Relaxed crystal structures

Zn2V2O7 (C2/m), relaxed in HSE06:
{"group": "C2/m", "cell": {"a": 6.998, "b": 8.374, "c": 5.002, "beta": 108.89}, "sites": [["Zn", "4g", 0, 0.3159, 0], ["V", "4i", 0.2187, 0, 0.4045], ["O", "2c", 0, 0, 0.5], ["O", "4i", 0.4129, 0, 0.7215], ["O", "8j", 0.2132, 0.1635, 0.2117]]}
